Relaxed structures from a DFT study of interstitial H in amorphous In-Ga-Zn oxide (In:Ga:Zn = 5:1:3)

They can include metastable forms and reference structures, such as a clean host or a free molecule. Learned potentials proposed many of the starting structures, and made any amorphous part.

A periodic cell (Ga8HIn40O96Zn24, charge +1), relaxed in HSE06:
169
Lattice="12.8931 0 0 0 12.8931 0 0 0 12.8931" pbc="T T T"
O 7.635 3.091 0.146
O 4.151 10.029 0.174
O 7.271 10.709 0.253
Zn 9.241 1.921 0.382
O 5.819 7.891 0.395
O 12.059 8.483 0.566
In 1.468 4.74 0.651
In 6.249 1.623 0.861
O 4.312 2.636 0.943
O 12.36 2.938 0.965
O 3.277 5.873 0.968
O 9.023 8.442 0.993
In 3.796 7.91 1.179
O 8.26 0.618 1.425
Zn 0.586 7.652 1.439
O 12.699 5.775 1.531
O 9.567 5.588 1.566
Zn 1.021 11.752 1.613
O 6.167 5.339 1.659
Zn 7.138 8.895 1.658
Zn 4.507 11.202 1.707
In 10.818 9.773 1.763
O 5.502 12.848 1.822
O 1.244 0.774 1.899
In 7.968 4.214 1.931
Zn 2.85 1.833 2.03
O 9.662 2.879 2.089
In 4.319 4.42 2.14
In 7.489 11.692 2.148
Ga 12.591 1.676 2.319
O 2.282 3.711 2.324
In 11.208 4.34 2.261
Ga 9.363 7.187 2.351
O 2.027 8.134 2.522
O 5.987 10.21 2.631
O 12.553 10.764 2.636
O 2.727 11.2 2.602
O 11.263 0.499 2.782
O 6.505 2.704 2.912
O 9.249 10.666 2.853
O 4.65 7.856 3.111
O 7.811 7.769 3.225
O 10.644 8.095 3.31
In 9.262 1.148 3.356
In 6.181 6.501 3.515
O 12.523 2.97 3.648
Zn 5.687 0.922 3.674
In 1.462 9.809 3.747
O 3.75 1.408 3.756
Zn 1.219 4.142 3.843
O 7.728 5.064 3.91
O 7.391 0.034 3.968
O 4.463 5.308 4.115
O 10.909 5.28 4.108
In 2.917 7.014 4.223
Zn 9.112 9.239 4.278
In 11.743 11.999 4.306
In 2.93 12.429 4.3
O 1.144 5.922 4.47
In 12.136 6.86 4.505
In 5.163 9.556 4.459
O 0.164 8.668 4.786
In 7.108 3.259 4.901
O 1.034 11.608 4.892
O 9.111 2.576 4.966
O 3.095 9.06 4.966
O 4.586 11.465 5.113
O 9.786 12.816 5.12
O 7.355 9.963 5.213
Zn 10.384 4.03 5.43
O 10.751 10.301 5.377
Zn 8.371 5.972 5.465
Zn 0.041 2.388 5.576
O 1.737 3.298 5.578
In 3.633 2.348 5.706
O 5.919 7.662 5.652
In 7.914 11.906 5.694
O 5.763 1.931 5.824
O 12.258 0.598 5.86
H 10.237 10.811 6.029
O 8.819 7.752 6.061
O 2.881 0.476 6.217
O 6.816 4.792 6.373
O 3.097 6.652 6.369
In 5.021 5.888 6.5
Ga 7.264 8.66 6.52
Zn 2.038 4.982 6.635
O 11.836 7.041 6.617
In 12.225 9.213 6.561
In 10.27 1.274 6.656
O 11.504 3.064 6.761
O 9.475 5.062 6.829
O 3.921 3.996 6.947
Zn 2.894 8.592 6.862
In 0.967 12.536 6.888
In 4.232 11.816 7.188
O 6.453 12.139 7.192
O 9.107 11.506 7.485
O 12.489 11.044 7.638
O 8.527 2.005 7.687
In 9.963 7.019 7.714
O 1.135 8.64 7.731
O 4.301 9.697 7.704
In 6.448 1.305 7.801
In 7.972 4.281 8.084
Zn 11.917 4.23 8.208
O 0.877 5.115 8.232
O 7.265 9.21 8.243
O 2.3 11.566 8.175
O 10.931 8.828 8.344
O 1.094 1.204 8.365
In 0.011 7.03 8.533
O 4.586 0.579 8.579
O 5.209 5.74 8.601
Ga 4.629 3.99 8.657
In 10.666 10.885 8.695
O 10.912 0.782 8.81
O 6.26 3.176 8.932
In 7.484 11.24 8.902
O 8.371 6.323 9.004
Zn 2.847 1.184 9.145
O 11.194 5.81 9.071
In 1.058 10.208 9.155
Ga 12.549 1.416 9.375
Ga 4.445 9.666 9.495
O 7.288 0.364 9.636
Zn 7.242 7.812 9.617
In 9.076 1.403 9.73
O 3.278 3.244 9.651
O 12.535 3.201 9.902
O 8.725 3.54 10.014
In 1.535 4.43 10.174
O 2.646 6.281 10.204
O 5.626 10.988 10.232
Zn 4.549 6.368 10.297
O 0.346 8.228 10.305
O 5.265 8.204 10.337
O 9.409 11.527 10.314
O 2.793 9.867 10.379
O 12.178 10.766 10.354
Zn 5.332 0.195 10.452
In 9.673 5.454 10.585
O 3.233 0.77 11.079
In 6.915 3.667 11.142
O 7.876 8.935 11.116
O 12.741 0.767 11.194
Ga 1.58 7.251 11.285
O 5.139 4.754 11.472
O 10.488 7.286 11.491
In 11.642 9.029 11.5
In 11.117 12.294 11.466
O 5.768 1.786 11.609
Zn 1.625 0.148 11.745
O 10.161 1.345 11.667
In 3.858 2.769 11.735
O 7.804 5.81 11.722
O 0.576 5.787 11.814
In 11.865 2.799 11.876
In 5.979 9.564 11.939
O 1.857 3.382 12.009
Zn 8.765 10.508 11.956
O 10.767 4.495 12.065
Ga 2.545 10.056 12.184
Zn 8.666 7.519 12.252
O 1.38 11.373 12.629
Zn 6.116 6.037 12.725
Zn 11.651 6.15 12.674
O 2.101 8.299 12.686
O 10.611 10.689 12.675

A periodic cell (Ga8HIn40O96Zn24, charge +1), relaxed in r2SCAN:
169
Lattice="12.8931 0 0 0 12.8931 0 0 0 12.8931" pbc="T T T"
H 8.683 5.693 0.031
O 4.171 10.052 0.147
O 7.6 3.079 0.151
O 7.297 10.813 0.191
Zn 9.244 1.938 0.383
O 5.893 7.929 0.355
O 12.062 8.375 0.492
In 1.549 4.768 0.666
O 4.241 2.599 0.903
O 3.396 5.817 0.949
In 6.204 1.608 0.988
O 12.374 2.84 1.046
O 9.056 8.467 1.007
In 3.847 7.873 1.163
O 8.229 0.655 1.45
O 9.515 5.571 1.522
Zn 0.588 7.663 1.461
O 12.745 5.751 1.564
Zn 0.993 11.724 1.601
O 6.212 5.426 1.681
Zn 7.18 8.862 1.674
In 10.828 9.743 1.726
Zn 4.494 11.194 1.698
O 5.469 12.816 1.931
In 7.926 4.177 2.001
Zn 2.836 1.853 2.066
O 9.645 2.878 2.108
O 1.283 0.693 2.207
In 4.436 4.347 2.205
In 11.219 4.322 2.232
In 7.516 11.687 2.155
Ga 12.572 1.615 2.434
O 2.324 3.732 2.359
Ga 9.385 7.168 2.36
O 2.053 8.059 2.526
O 2.701 11.134 2.549
O 6.016 10.188 2.556
O 12.575 10.678 2.585
O 11.239 0.419 2.792
O 6.345 2.865 2.856
O 9.293 10.691 2.855
O 4.673 7.87 3.099
O 10.732 8.049 3.248
O 7.876 7.794 3.255
In 9.262 1.141 3.384
In 6.22 6.542 3.573
O 12.48 2.976 3.694
In 1.452 9.772 3.728
O 3.748 1.431 3.77
Zn 1.204 4.113 3.839
Zn 5.539 0.467 3.982
O 7.731 5.06 3.962
O 7.411 12.885 4.012
O 10.855 5.287 4.084
O 4.491 5.311 4.172
In 2.937 7.007 4.237
In 2.721 12.515 4.166
Zn 9.287 9.265 4.333
In 11.62 11.871 4.345
In 5.174 9.625 4.404
In 12.149 6.826 4.517
O 1.167 5.857 4.577
O 0.294 8.565 4.849
In 7.024 3.214 4.881
O 0.969 11.548 4.896
O 4.589 11.65 4.893
O 9.059 2.596 4.982
O 3.155 9.118 4.952
O 9.791 12.86 5.144
O 7.294 9.941 5.176
O 10.703 10.24 5.328
Zn 10.342 4.048 5.428
Zn 8.372 5.92 5.53
Zn 0.037 2.388 5.611
O 1.722 3.281 5.582
O 5.923 7.592 5.624
In 3.602 2.333 5.734
In 8.077 11.796 5.715
O 12.23 0.614 5.83
O 5.725 1.842 5.812
O 8.82 7.715 6.089
O 2.828 0.427 6.17
O 6.818 4.705 6.412
O 3.102 6.678 6.384
In 5.014 5.833 6.488
Ga 7.247 8.616 6.457
In 12.119 9.261 6.493
Zn 1.985 5.022 6.566
O 11.782 7.072 6.628
In 10.271 1.3 6.681
O 11.492 3.103 6.75
Zn 2.861 8.603 6.821
O 9.486 5.064 6.913
In 0.912 12.554 6.858
O 3.891 3.98 6.982
In 4.246 11.848 7.055
O 6.435 12.098 7.108
O 12.5 11.065 7.628
O 9.027 11.651 7.638
O 1.124 8.701 7.684
O 4.241 9.764 7.653
In 6.471 1.266 7.779
O 8.536 1.996 7.756
In 9.938 7.058 7.791
In 7.978 4.227 8.139
Zn 11.914 4.274 8.173
O 0.883 5.145 8.203
O 7.205 9.19 8.176
O 1.084 1.307 8.275
O 2.297 11.726 8.289
O 10.909 8.882 8.423
O 4.585 0.561 8.526
In 0.031 7.075 8.488
O 5.26 5.722 8.588
Ga 4.618 3.983 8.684
In 10.671 10.987 8.669
O 10.962 0.785 8.776
In 7.368 11.211 8.871
O 6.233 3.114 8.956
Zn 2.75 0.764 9.054
O 11.223 5.832 9.083
In 1.057 10.235 9.132
O 8.358 6.316 9.157
Ga 12.566 1.485 9.336
Ga 4.42 9.671 9.45
Zn 7.214 7.845 9.567
O 7.224 0.343 9.656
In 9.114 1.247 9.783
O 3.315 3.317 9.774
O 12.52 3.26 9.886
O 8.721 3.519 10.094
In 1.546 4.455 10.153
O 2.715 6.298 10.189
O 5.582 10.995 10.201
Zn 4.623 6.368 10.286
O 5.293 8.234 10.3
O 0.406 8.252 10.279
O 12.217 10.83 10.34
Zn 5.301 0.158 10.423
O 2.792 9.859 10.369
O 9.502 11.801 10.37
In 9.77 5.407 10.607
O 3.214 0.624 11.004
O 7.913 9.119 10.974
In 6.835 3.415 11.103
O 12.812 0.805 11.152
Ga 1.642 7.273 11.259
O 5.388 4.891 11.433
O 10.542 7.324 11.397
In 11.687 9.069 11.426
In 11.224 12.343 11.542
Zn 1.603 0.023 11.652
O 10.248 1.403 11.723
O 5.678 1.685 11.662
In 3.716 2.591 11.735
O 0.642 5.811 11.818
In 12.018 2.839 11.922
In 6.001 9.62 11.923
Zn 8.762 10.755 11.889
O 1.712 3.312 12.027
O 8.153 5.945 12.121
Zn 8.824 7.863 12.117
O 10.874 4.542 12.151
Ga 2.555 10.042 12.183
O 10.633 10.673 12.649
O 1.323 11.322 12.621
Zn 6.17 6.062 12.747
Zn 11.735 6.257 12.673
O 2.139 8.288 12.7

A periodic cell (Ga8HIn40O96Zn24, charge +1), relaxed in HSE06:
169
Lattice="12.8931 0 0 0 12.8931 0 0 0 12.8931" pbc="T T T"
H 8.74 5.662 0.039
O 4.187 10.064 0.146
O 7.566 3.074 0.152
O 7.303 10.762 0.238
Zn 9.209 1.925 0.385
O 5.883 7.935 0.375
O 12.088 8.428 0.528
In 1.56 4.767 0.655
O 4.236 2.6 0.899
In 6.186 1.619 0.999
O 12.273 2.84 1.005
O 3.378 5.826 0.963
O 9.098 8.474 1.028
In 3.849 7.869 1.168
O 8.208 0.651 1.464
O 12.74 5.731 1.521
Zn 0.595 7.633 1.459
O 9.514 5.561 1.552
Zn 0.995 11.714 1.61
O 6.203 5.403 1.678
Zn 7.196 8.891 1.673
In 10.837 9.759 1.746
Zn 4.498 11.193 1.707
O 5.468 12.828 1.936
O 1.236 0.726 1.989
In 7.915 4.168 2.011
Zn 2.82 1.838 2.075
O 9.62 2.876 2.106
In 11.207 4.311 2.238
In 4.418 4.355 2.187
In 7.511 11.693 2.175
O 2.325 3.729 2.344
Ga 12.55 1.605 2.365
Ga 9.384 7.169 2.372
O 2.054 8.078 2.52
O 6.014 10.203 2.588
O 12.572 10.692 2.618
O 2.704 11.156 2.58
O 11.229 0.429 2.817
O 6.334 2.856 2.868
O 9.284 10.682 2.854
O 4.667 7.874 3.102
O 7.852 7.777 3.23
O 10.723 8.036 3.278
In 9.254 1.148 3.389
In 6.204 6.539 3.544
O 12.513 2.945 3.647
In 1.445 9.776 3.727
O 3.7 1.393 3.791
Zn 1.215 4.101 3.837
Zn 5.548 0.497 3.973
O 7.706 5.063 3.959
O 7.415 12.887 4.018
O 10.908 5.249 4.09
O 4.484 5.328 4.148
In 2.93 7.022 4.227
In 2.788 12.448 4.241
Zn 9.315 9.283 4.346
In 5.189 9.608 4.416
In 11.625 11.898 4.363
O 1.178 5.859 4.542
In 12.159 6.812 4.52
O 0.305 8.55 4.836
In 7.007 3.221 4.881
O 3.16 9.128 4.947
O 0.995 11.557 4.905
O 4.633 11.63 4.942
O 9.022 2.603 4.957
O 7.313 9.959 5.192
O 9.785 12.884 5.151
O 10.75 10.254 5.326
Zn 10.299 4.043 5.433
Zn 8.308 5.945 5.531
Zn 12.889 2.382 5.569
O 1.703 3.268 5.589
O 5.934 7.611 5.639
In 3.574 2.317 5.749
In 8.072 11.818 5.721
O 5.703 1.857 5.816
O 12.233 0.595 5.859
O 8.809 7.726 6.09
O 2.857 0.409 6.216
O 6.784 4.71 6.4
O 3.102 6.681 6.359
In 4.998 5.841 6.467
Ga 7.255 8.648 6.477
In 12.15 9.249 6.474
Zn 1.984 5.02 6.568
O 11.801 7.054 6.61
In 10.268 1.283 6.704
O 11.469 3.094 6.743
Zn 2.874 8.61 6.821
O 9.437 5.072 6.894
In 0.918 12.534 6.869
O 3.872 3.974 6.975
In 4.292 11.843 7.086
O 6.472 12.132 7.141
O 12.508 11.041 7.634
O 9.075 11.681 7.605
O 8.523 2.039 7.73
In 9.95 7.035 7.744
O 1.13 8.685 7.69
O 4.265 9.773 7.665
In 6.464 1.288 7.781
In 7.932 4.273 8.134
Zn 11.948 4.258 8.171
O 0.887 5.163 8.22
O 7.263 9.25 8.187
O 1.076 1.24 8.312
O 2.3 11.683 8.278
O 10.933 8.839 8.363
In 0.01 7.084 8.494
O 4.599 0.539 8.56
O 5.248 5.721 8.553
In 10.662 10.904 8.636
Ga 4.601 3.991 8.675
O 10.924 0.835 8.813
O 6.217 3.125 8.945
In 7.457 11.271 8.9
Zn 2.743 0.657 9.088
O 11.214 5.825 9.051
O 8.367 6.341 9.135
In 1.059 10.215 9.133
Ga 12.561 1.473 9.351
Ga 4.45 9.702 9.461
Zn 7.245 7.894 9.567
O 7.272 0.398 9.658
In 9.093 1.394 9.752
O 3.334 3.35 9.812
O 12.545 3.248 9.887
O 8.67 3.569 10.085
In 1.563 4.465 10.165
O 2.727 6.301 10.182
O 5.638 11.006 10.214
Zn 4.637 6.391 10.253
O 0.415 8.257 10.284
O 5.306 8.257 10.293
O 12.202 10.814 10.325
O 9.445 11.627 10.319
Zn 5.345 0.159 10.426
O 2.811 9.874 10.362
In 9.762 5.449 10.572
O 3.141 0.598 11.038
O 7.907 9.055 11.043
In 6.794 3.43 11.111
O 12.739 0.795 11.168
Ga 1.666 7.28 11.245
O 5.454 4.969 11.406
O 10.598 7.343 11.399
In 11.737 9.094 11.48
In 11.131 12.332 11.451
Zn 1.523 0.031 11.729
O 10.172 1.388 11.684
O 5.648 1.692 11.658
In 3.669 2.529 11.74
O 0.673 5.817 11.806
In 11.957 2.831 11.892
In 6.006 9.607 11.935
Zn 8.774 10.672 11.934
O 1.713 3.32 12.033
O 10.858 4.55 12.076
O 8.207 5.937 12.143
Zn 8.882 7.833 12.156
Ga 2.58 10.043 12.175
Zn 11.759 6.223 12.633
O 1.33 11.282 12.632
O 2.177 8.284 12.682
O 10.65 10.702 12.658
Zn 6.224 6.085 12.758

A periodic cell (Ga8HIn40O96Zn24, charge +1), relaxed in r2SCAN:
169
Lattice="12.8931 0 0 0 12.8931 0 0 0 12.8931" pbc="T T T"
H 8.693 5.634 0.005
O 7.575 3.086 0.142
O 4.175 10.052 0.149
O 7.285 10.785 0.205
Zn 9.215 1.941 0.368
O 5.876 7.923 0.353
O 12.055 8.382 0.501
In 1.514 4.756 0.694
O 4.222 2.596 0.903
In 6.188 1.607 0.986
O 3.365 5.804 0.968
O 9.055 8.504 0.972
O 12.358 2.88 1.063
In 3.847 7.853 1.177
O 8.217 0.648 1.436
O 9.518 5.571 1.527
Zn 0.585 7.667 1.459
O 12.702 5.757 1.61
Zn 0.99 11.743 1.599
O 6.196 5.429 1.695
Zn 7.155 8.854 1.669
In 10.842 9.773 1.717
Zn 4.494 11.191 1.698
O 5.459 12.818 1.935
In 7.901 4.177 2.007
Zn 2.828 1.839 2.069
O 9.625 2.881 2.091
O 1.256 0.713 2.187
In 4.421 4.343 2.213
In 7.507 11.678 2.154
In 11.178 4.33 2.281
Ga 9.391 7.207 2.287
Ga 12.556 1.639 2.434
O 2.303 3.715 2.371
O 2.057 8.05 2.523
O 2.701 11.149 2.548
O 6.007 10.181 2.563
O 12.584 10.682 2.588
O 11.243 0.425 2.78
O 6.323 2.863 2.859
O 9.297 10.677 2.857
O 4.682 7.852 3.115
O 7.881 7.761 3.22
O 10.746 8.028 3.226
In 9.256 1.128 3.364
In 6.225 6.523 3.62
O 12.419 3 3.719
In 1.47 9.774 3.715
O 3.725 1.429 3.779
Zn 1.203 4.072 3.864
Zn 5.54 0.489 3.987
O 7.727 5.05 3.976
O 7.404 12.873 3.992
O 4.47 5.3 4.179
O 10.721 5.311 4.187
In 2.928 6.999 4.242
In 2.748 12.497 4.189
Zn 9.35 9.273 4.345
In 11.639 11.877 4.332
In 5.184 9.611 4.417
In 12.168 6.802 4.489
O 1.16 5.827 4.575
O 0.33 8.532 4.814
O 9.025 2.554 4.946
In 7.015 3.206 4.891
O 0.985 11.542 4.895
O 4.612 11.642 4.907
O 3.162 9.116 4.955
Zn 8.901 6.038 5.098
O 9.793 12.834 5.09
O 7.292 9.938 5.163
O 10.769 10.238 5.325
Zn 10.319 3.905 5.501
Zn 0.001 2.356 5.647
O 1.684 3.244 5.601
O 5.95 7.582 5.646
In 8.061 11.795 5.691
O 5.7 1.781 5.792
In 3.591 2.323 5.751
O 12.221 0.572 5.862
O 8.931 7.785 5.958
O 2.843 0.41 6.193
O 6.65 4.53 6.446
O 3.102 6.668 6.381
Ga 7.313 8.591 6.421
In 5.01 5.812 6.482
In 12.178 9.233 6.464
Zn 1.983 5.003 6.589
O 11.805 7.043 6.594
In 10.251 1.138 6.743
O 11.456 3.016 6.822
O 9.414 5.11 6.808
Zn 2.89 8.595 6.828
In 0.933 12.525 6.866
O 3.817 3.966 7.013
In 4.294 11.845 7.062
O 6.483 12.099 7.143
O 4.283 9.759 7.643
O 12.526 11.03 7.624
O 9.127 11.8 7.571
O 8.542 2.037 7.718
In 9.929 7.039 7.721
O 1.145 8.676 7.685
In 6.479 1.285 7.77
In 7.913 4.322 8.08
O 7.39 9.223 8.133
Zn 11.928 4.244 8.185
O 0.872 5.141 8.219
O 1.079 1.26 8.301
O 2.322 11.691 8.291
O 10.946 8.825 8.38
O 4.602 0.551 8.543
In 0.006 7.074 8.489
O 5.257 5.71 8.586
In 10.671 10.906 8.615
Ga 4.605 3.972 8.687
O 10.943 0.763 8.871
In 7.5 11.261 8.902
O 6.215 3.104 8.977
O 11.199 5.815 9.038
Zn 2.756 0.703 9.071
O 8.354 6.342 9.107
In 1.066 10.213 9.137
Ga 12.568 1.473 9.361
Ga 4.436 9.708 9.444
Zn 7.213 7.88 9.528
O 7.278 0.396 9.662
In 9.093 1.433 9.752
O 3.312 3.32 9.804
O 12.526 3.25 9.896
O 8.68 3.589 10.056
In 1.546 4.453 10.169
O 2.704 6.294 10.201
O 5.635 11.007 10.186
Zn 4.617 6.384 10.27
O 5.297 8.246 10.258
O 0.404 8.25 10.286
O 12.202 10.824 10.316
O 9.417 11.562 10.296
Zn 5.348 0.159 10.415
O 2.809 9.862 10.372
In 9.769 5.423 10.572
O 3.173 0.591 11.022
O 7.878 9.055 11.001
In 6.794 3.433 11.097
O 12.764 0.798 11.183
Ga 1.635 7.268 11.272
O 5.383 4.928 11.431
O 10.554 7.32 11.392
In 11.69 9.08 11.439
In 11.12 12.342 11.425
Zn 1.55 0.002 11.663
O 10.184 1.397 11.684
O 5.655 1.678 11.664
In 3.673 2.546 11.745
In 12.022 2.835 11.935
O 0.632 5.816 11.854
In 5.987 9.61 11.914
Zn 8.763 10.651 11.927
O 1.673 3.301 12.042
O 10.861 4.535 12.116
O 8.156 5.913 12.111
Zn 8.82 7.815 12.109
Ga 2.562 10.038 12.187
O 10.641 10.698 12.64
O 1.313 11.294 12.628
Zn 11.714 6.239 12.686
O 2.142 8.285 12.705
Zn 6.169 6.061 12.759

A periodic cell (Ga8HIn40O96Zn24, charge +1), relaxed in HSE06:
169
Lattice="12.8931 0 0 0 12.8931 0 0 0 12.8931" pbc="T T T"
H 8.736 5.629 0.009
O 7.545 3.083 0.144
O 4.194 10.086 0.134
O 7.289 10.756 0.237
Zn 9.184 1.933 0.373
O 5.86 7.934 0.364
O 12.088 8.453 0.533
In 1.527 4.752 0.688
O 4.216 2.594 0.898
In 6.171 1.618 0.997
O 12.277 2.885 1.031
O 3.352 5.807 0.984
O 9.089 8.515 0.979
In 3.844 7.844 1.179
O 8.198 0.651 1.456
O 9.517 5.566 1.547
Zn 0.574 7.632 1.474
O 12.692 5.736 1.567
Zn 0.994 11.735 1.614
O 6.19 5.418 1.689
Zn 7.162 8.879 1.665
In 10.85 9.796 1.725
Zn 4.498 11.194 1.704
O 5.459 12.831 1.945
O 1.215 0.743 2.018
In 7.89 4.175 2.014
Zn 2.818 1.829 2.084
O 9.602 2.887 2.09
In 4.414 4.348 2.196
In 7.505 11.684 2.168
In 11.163 4.324 2.295
Ga 9.394 7.214 2.283
Ga 12.535 1.639 2.38
O 2.308 3.713 2.363
O 2.052 8.063 2.519
O 6.007 10.196 2.588
O 12.576 10.704 2.62
O 2.703 11.159 2.578
O 11.232 0.442 2.81
O 9.295 10.674 2.85
O 6.297 2.872 2.862
O 4.675 7.859 3.11
O 7.866 7.75 3.191
O 10.742 8.015 3.242
In 9.246 1.14 3.373
In 6.214 6.529 3.594
O 12.44 2.987 3.681
In 1.46 9.772 3.719
O 3.682 1.388 3.8
Zn 1.215 4.068 3.863
Zn 5.547 0.499 3.99
O 7.699 5.061 3.969
O 7.411 12.866 4
O 4.465 5.319 4.155
O 10.731 5.291 4.2
In 2.921 7.005 4.229
Zn 9.378 9.284 4.346
In 11.641 11.899 4.348
In 2.797 12.438 4.25
In 5.194 9.595 4.422
O 1.154 5.841 4.527
In 12.164 6.792 4.503
O 0.318 8.53 4.807
O 8.97 2.576 4.905
In 6.984 3.221 4.884
O 3.163 9.113 4.949
O 1.006 11.544 4.907
O 4.641 11.617 4.948
Zn 8.897 6.04 5.074
O 9.791 12.864 5.109
O 7.31 9.953 5.172
O 10.794 10.256 5.326
Zn 10.268 3.882 5.523
Zn 12.86 2.356 5.611
O 1.671 3.238 5.606
O 5.954 7.598 5.643
In 8.072 11.805 5.696
O 5.682 1.79 5.794
In 3.566 2.299 5.764
O 12.231 0.555 5.885
O 8.93 7.783 5.951
O 2.863 0.388 6.23
O 6.625 4.529 6.439
O 3.102 6.659 6.358
Ga 7.325 8.603 6.418
In 5.003 5.818 6.46
In 12.189 9.228 6.455
Zn 1.994 4.989 6.609
O 11.815 7.034 6.588
In 10.27 1.096 6.79
O 11.44 3.004 6.82
O 9.372 5.112 6.799
Zn 2.892 8.593 6.825
In 0.937 12.504 6.879
O 3.809 3.95 7.004
In 4.325 11.836 7.086
O 6.514 12.121 7.153
O 12.526 11.01 7.632
O 9.167 11.804 7.564
O 8.546 2.04 7.703
In 9.934 7.02 7.688
O 1.141 8.661 7.691
O 4.288 9.765 7.656
In 6.484 1.295 7.765
In 7.873 4.357 8.076
O 7.417 9.252 8.124
Zn 11.954 4.229 8.191
O 0.876 5.155 8.24
O 1.078 1.204 8.331
O 10.953 8.795 8.339
O 2.318 11.655 8.285
In 12.881 7.077 8.495
O 4.619 0.525 8.562
O 5.251 5.703 8.552
In 10.668 10.844 8.606
Ga 4.6 3.971 8.674
O 10.929 0.795 8.906
In 7.535 11.287 8.898
O 6.208 3.102 8.964
O 11.189 5.809 9.015
Zn 2.758 0.619 9.097
O 8.361 6.364 9.09
In 1.064 10.195 9.137
Ga 12.576 1.462 9.38
Zn 7.236 7.922 9.527
Ga 4.448 9.721 9.455
O 7.315 0.415 9.657
In 9.082 1.511 9.737
O 3.335 3.354 9.835
O 12.553 3.239 9.902
O 8.637 3.627 10.043
In 1.565 4.464 10.186
O 2.716 6.298 10.198
Zn 4.63 6.396 10.239
O 5.668 11.006 10.19
O 0.409 8.25 10.29
O 5.309 8.262 10.253
O 12.191 10.809 10.31
O 9.404 11.473 10.273
Zn 5.399 0.16 10.412
O 2.815 9.87 10.367
In 9.755 5.455 10.544
O 3.111 0.584 11.047
O 7.878 9.024 11.044
In 6.765 3.439 11.101
O 12.716 0.792 11.2
Ga 1.658 7.278 11.263
O 5.446 4.989 11.405
O 10.605 7.334 11.4
In 11.07 12.339 11.372
In 11.733 9.1 11.485
Zn 1.495 0.012 11.733
O 10.137 1.392 11.667
O 5.636 1.683 11.659
In 3.643 2.503 11.747
O 0.665 5.823 11.848
In 11.968 2.827 11.914
In 5.992 9.606 11.921
O 1.684 3.314 12.048
O 10.845 4.536 12.047
Zn 8.77 10.614 11.953
O 8.2 5.922 12.128
Zn 8.87 7.808 12.126
Ga 2.583 10.044 12.182
Zn 11.738 6.197 12.642
O 10.647 10.728 12.64
O 1.321 11.268 12.643
O 2.188 8.285 12.689
Zn 6.216 6.083 12.765
